Relaxed point defects in MgMoN2 (P63/mmc)

Each is one defect in a periodic cell, named by the atoms that it adds and removes. Nearby atoms may have rearranged, and its site needn't be the most stable one. Unless it was free, the lattice is the bulk crystal's, which may come from another functional.

One interstitial H atom (HMg46Mo46N92, charge +1), loosely relaxed in r2SCAN:
185
Lattice="10.1824 7.5585 0 -1.4546 7.5585 10.5268 7.2732 -2.5195 10.5268" pbc="T T T"
N 2.919 1.681 1.338
N 4.364 4.199 1.341
N 8.724 6.709 1.337
Mo 1.478 0.826 2.629
Mo 2.912 3.361 2.633
Mo 5.818 3.359 2.634
Mo 7.269 5.874 2.63
Mo 10.183 5.875 2.632
Mo 8.705 8.384 2.629
N 2.91 1.676 3.921
N 5.818 1.679 3.925
N 1.451 4.203 3.92
N 4.361 4.199 3.924
N 7.271 4.199 3.923
N 5.817 6.718 3.922
N 8.723 6.718 3.919
N 11.642 6.72 3.92
N 10.182 9.237 3.899
Mg 2.913 -0.001 5.268
Mg 1.453 2.519 5.26
Mg 4.364 2.519 5.266
Mg 7.274 2.518 5.267
Mg 2.907 5.042 5.266
Mg 5.816 5.037 5.267
Mg 8.726 5.036 5.266
Mg 11.64 5.039 5.265
Mg 4.361 7.559 5.266
Mg 7.269 7.554 5.268
Mg 10.181 7.557 5.26
Mg 8.727 10.075 5.259
N 4.364 0.841 6.606
N 7.274 0.837 6.617
N 2.907 3.361 6.599
N 5.819 3.356 6.607
N 8.728 3.356 6.606
N 1.451 5.882 6.606
N 4.362 5.879 6.604
N 7.272 5.874 6.603
N 10.182 5.878 6.6
N 13.096 5.88 6.605
N 5.816 8.396 6.602
N 8.727 8.395 6.597
N 11.634 8.397 6.596
N 10.181 10.915 6.595
Mo 2.898 1.685 7.889
Mo 5.818 1.68 7.9
Mo 8.729 1.681 7.901
Mo 1.453 4.197 7.891
Mo 4.362 4.201 7.893
Mo 7.273 4.199 7.897
Mo 10.183 4.202 7.893
Mo 13.095 4.2 7.895
Mo 2.908 6.719 7.896
Mo 5.818 6.717 7.894
Mo 8.727 6.717 7.892
Mo 11.634 6.718 7.891
Mo 14.546 6.719 7.9
Mo 4.366 9.236 7.893
Mo 7.273 9.234 7.89
Mo 10.18 9.236 7.889
Mo 8.727 11.744 7.888
N 7.273 0.83 9.218
N 4.329 0.86 9.18
N 10.217 0.86 9.181
N 2.902 3.364 9.182
N 5.814 3.361 9.187
N 8.731 3.361 9.187
N 11.643 3.365 9.182
N 1.452 5.876 9.186
N 4.363 5.879 9.185
N 7.273 5.879 9.184
N 10.181 5.88 9.184
N 13.09 5.882 9.186
N 16.01 5.885 9.217
N 2.912 8.4 9.188
N 5.819 8.397 9.184
N 8.726 8.396 9.181
N 11.628 8.4 9.18
N 7.273 10.909 9.181
N 10.181 10.909 9.18
N 8.727 13.397 9.18
Mg 5.678 0.082 10.484
Mg 8.868 0.081 10.486
Mg 4.346 2.549 10.525
Mg 7.273 2.53 10.524
Mg 10.2 2.549 10.525
Mg 13.093 2.52 10.524
Mg 2.91 5.043 10.524
Mg 5.819 5.044 10.525
Mg 8.726 5.044 10.525
Mg 11.635 5.043 10.524
Mg 14.539 5.035 10.523
Mg 1.463 7.554 10.524
Mg 4.369 7.556 10.526
Mg 7.273 7.558 10.526
Mg 10.175 7.558 10.525
Mg 13.057 7.56 10.524
Mg 2.944 10.078 10.526
Mg 5.823 10.071 10.526
Mg 8.727 10.07 10.524
Mg 11.634 10.075 10.524
Mg 7.258 12.565 10.525
Mg 10.198 12.566 10.525
Mg 8.728 14.954 10.485
H 7.272 -0.84 10.856
N 7.274 -0.84 11.881
N 5.813 1.687 11.864
N 8.733 1.687 11.864
N 4.365 4.205 11.87
N 7.273 4.203 11.868
N 10.182 4.205 11.87
N 13.088 4.197 11.867
N 0.004 6.71 11.864
N 2.913 6.718 11.869
N 5.82 6.719 11.871
N 8.726 6.719 11.87
N 11.631 6.718 11.87
N 14.537 6.719 11.863
N 4.369 9.235 11.872
N 7.274 9.236 11.87
N 10.183 9.238 11.868
N 13.092 9.238 11.867
N 5.814 11.752 11.87
N 8.728 11.755 11.867
N 11.643 11.754 11.869
Mo 7.273 0.867 13.156
Mo 5.817 3.365 13.157
Mo 8.729 3.365 13.157
Mo 11.637 3.361 13.16
Mo 1.458 5.875 13.157
Mo 4.365 5.881 13.161
Mo 7.273 5.88 13.161
Mo 10.18 5.881 13.16
Mo 13.086 5.878 13.156
Mo 2.915 8.398 13.158
Mo 5.82 8.398 13.162
Mo 8.728 8.398 13.161
Mo 11.636 8.399 13.159
Mo 14.544 8.399 13.159
Mo 7.273 10.916 13.16
Mo 10.184 10.916 13.159
Mo 13.092 10.919 13.16
N 5.822 1.682 14.446
N 10.181 4.2 14.45
N 11.637 6.718 14.449
N 14.545 6.712 14.446
N 10.184 9.239 14.45
N 13.094 9.238 14.449
N 8.728 11.759 14.45
N 11.639 11.759 14.449
N 4.366 4.201 14.45
N 7.273 4.199 14.45
N 2.91 6.719 14.451
N 5.819 6.719 14.454
N 8.727 6.719 14.452
N 7.274 9.238 14.453
Mg 7.272 2.523 15.795
Mg 5.819 5.041 15.796
Mg 8.726 5.042 15.794
Mg 4.366 7.559 15.796
Mg 7.274 7.559 15.796
Mg 10.182 7.559 15.791
Mg 13.09 7.556 15.79
Mg 8.73 10.078 15.792
Mg 11.64 10.079 15.79
Mg 14.547 10.079 15.791
Mg 13.095 12.598 15.794
N 5.818 3.359 17.133
N 4.367 5.881 17.143
N 7.27 5.881 17.144
N 10.179 5.881 17.134
N 8.73 8.399 17.135
N 11.639 8.398 17.127
N 14.545 8.395 17.124
N 10.186 10.92 17.129
N 13.096 10.92 17.132
Mo 7.273 4.198 18.427
Mo 5.819 6.719 18.44
Mo 8.729 6.719 18.428
Mo 10.194 9.244 18.417
Mo 13.093 9.236 18.418
Mo 14.547 11.757 18.426
N 7.263 5.885 19.745
N 11.646 8.399 19.71
N 13.095 10.915 19.713

One interstitial H atom (HMg46Mo46N92, charge -1, atomic moments summing to 1.9 μB), relaxed in r2SCAN:
185
Lattice="10.1824 7.5585 0 -1.4546 7.5585 10.5268 7.2732 -2.5195 10.5268" pbc="T T T"
Mg 10.182 7.557 0.003
N 2.911 1.715 1.323
N 4.368 4.207 1.34
N 8.722 6.72 1.34
Mo 1.373 0.89 2.631
Mo 2.909 3.372 2.632
Mo 5.833 3.367 2.631
Mo 7.276 5.882 2.632
Mo 10.176 5.875 2.632
Mo 8.717 8.408 2.631
N 2.909 1.715 3.94
N 5.849 1.698 3.944
N 1.451 4.207 3.924
N 4.367 4.207 3.923
N 7.28 4.206 3.924
N 5.818 6.72 3.925
N 8.723 6.72 3.923
N 11.611 6.703 3.94
N 10.153 9.256 3.944
Mg 2.91 0.001 5.234
Mg 1.456 2.523 5.261
Mg 4.363 2.524 5.26
Mg 7.282 2.524 5.265
Mg 2.909 5.039 5.26
Mg 5.82 5.039 5.26
Mg 8.73 5.041 5.26
Mg 11.635 5.04 5.26
Mg 4.363 7.557 5.261
Mg 7.274 7.558 5.26
Mg 10.182 7.557 5.26
Mg 8.72 10.082 5.266
N 4.363 0.84 6.604
N 7.276 0.839 6.603
N 2.91 3.363 6.605
N 5.819 3.361 6.604
N 8.729 3.36 6.603
N 1.454 5.879 6.602
N 4.364 5.879 6.601
N 7.273 5.879 6.602
N 10.179 5.877 6.606
N 13.092 5.879 6.604
N 5.819 8.398 6.602
N 8.726 8.397 6.604
N 11.637 8.397 6.604
N 10.182 10.919 6.603
Mo 2.908 1.68 7.894
Mo 5.819 1.68 7.894
Mo 8.728 1.68 7.894
Mo 1.455 4.2 7.896
Mo 4.364 4.201 7.895
Mo 7.272 4.199 7.896
Mo 10.183 4.199 7.897
Mo 13.091 4.199 7.895
Mo 2.909 6.718 7.895
Mo 5.819 6.718 7.893
Mo 8.727 6.717 7.897
Mo 11.637 6.716 7.895
Mo 14.547 6.718 7.894
Mo 4.363 9.236 7.895
Mo 7.273 9.237 7.895
Mo 10.183 9.238 7.895
Mo 8.728 11.757 7.894
N 4.362 0.841 9.187
N 7.273 0.842 9.186
N 10.182 0.844 9.184
N 2.911 3.359 9.187
N 5.818 3.36 9.188
N 8.727 3.36 9.188
N 11.637 3.359 9.189
N 1.455 5.88 9.186
N 4.367 5.878 9.184
N 7.273 5.879 9.188
N 10.181 5.878 9.19
N 13.091 5.879 9.188
N 15.999 5.878 9.187
N 2.908 8.398 9.186
N 5.82 8.397 9.186
N 8.727 8.397 9.189
N 11.636 8.396 9.188
N 7.274 10.918 9.187
N 10.181 10.917 9.187
N 8.725 13.436 9.185
Mg 5.811 0.004 10.523
Mg 8.729 0.004 10.529
Mg 4.361 2.52 10.529
Mg 7.271 2.519 10.53
Mg 10.182 2.519 10.53
Mg 13.093 2.52 10.53
Mg 2.912 5.039 10.529
Mg 5.817 5.039 10.53
Mg 8.726 5.037 10.529
Mg 11.637 5.037 10.529
Mg 14.546 5.039 10.53
Mg 4.366 7.556 10.53
Mg 7.273 7.558 10.53
Mg 10.181 7.555 10.528
Mg 13.09 7.556 10.527
Mg 2.909 10.082 10.53
Mg 5.827 10.083 10.525
Mg 8.731 10.078 10.529
Mg 11.637 10.069 10.523
Mg 7.276 12.6 10.531
Mg 10.181 12.599 10.53
Mg 1.456 7.56 10.557
N 7.244 -0.822 11.845
N -0.027 6.704 11.85
N 2.939 6.703 11.849
N 4.395 9.255 11.846
N 11.638 11.723 11.845
N 5.811 1.684 11.865
N 8.724 1.687 11.866
N 4.367 4.194 11.866
N 7.272 4.199 11.866
N 10.181 4.2 11.866
N 13.091 4.201 11.865
N 5.826 6.717 11.866
N 8.728 6.715 11.865
N 11.635 6.714 11.865
N 14.537 6.719 11.865
N 7.284 9.238 11.865
N 10.182 9.227 11.865
N 13.091 9.228 11.864
N 5.826 11.764 11.866
N 8.727 11.752 11.866
Mo 7.259 0.847 13.158
Mo 5.814 3.36 13.158
Mo 8.726 3.36 13.158
Mo 11.637 3.361 13.158
Mo 1.456 5.784 13.158
Mo 4.372 5.875 13.158
Mo 7.273 5.878 13.158
Mo 10.181 5.877 13.158
Mo 13.088 5.878 13.158
H 1.458 7.563 13.159
Mo 2.992 8.448 13.158
Mo 5.832 8.406 13.158
Mo 8.731 8.394 13.158
Mo 11.636 8.391 13.158
Mo 14.541 8.397 13.158
Mo 7.279 10.92 13.158
Mo 10.186 10.903 13.158
Mo 13.089 10.903 13.158
N 5.811 1.685 14.452
N 4.366 4.195 14.451
N 7.272 4.199 14.45
N 10.181 4.2 14.451
N 2.939 6.704 14.468
N 5.826 6.717 14.45
N 8.728 6.715 14.451
N 11.634 6.715 14.452
N 14.537 6.719 14.452
N 7.283 9.238 14.452
N 10.182 9.227 14.452
N 13.091 9.229 14.453
N 11.637 11.723 14.472
N 8.727 11.753 14.451
Mg 7.272 2.519 15.787
Mg 5.818 5.039 15.787
Mg 8.726 5.037 15.788
Mg 4.367 7.556 15.788
Mg 7.273 7.558 15.787
Mg 10.181 7.554 15.788
Mg 13.089 7.556 15.789
Mg 8.731 10.078 15.787
Mg 11.637 10.069 15.793
Mg 14.543 10.079 15.787
Mg 13.095 12.598 15.787
N 5.818 3.359 17.128
N 4.367 5.877 17.132
N 7.273 5.878 17.129
N 10.182 5.878 17.128
N 8.728 8.398 17.128
N 11.636 8.396 17.129
N 14.545 8.399 17.129
N 10.181 10.917 17.13
N 13.092 10.917 17.131
Mo 7.273 4.199 18.422
Mo 5.819 6.718 18.423
Mo 8.727 6.718 18.422
Mo 10.182 9.239 18.421
Mo 13.09 9.239 18.422
Mo 14.546 11.757 18.422
N 7.274 5.878 19.713
N 11.637 8.399 19.713
N 13.091 10.918 19.715
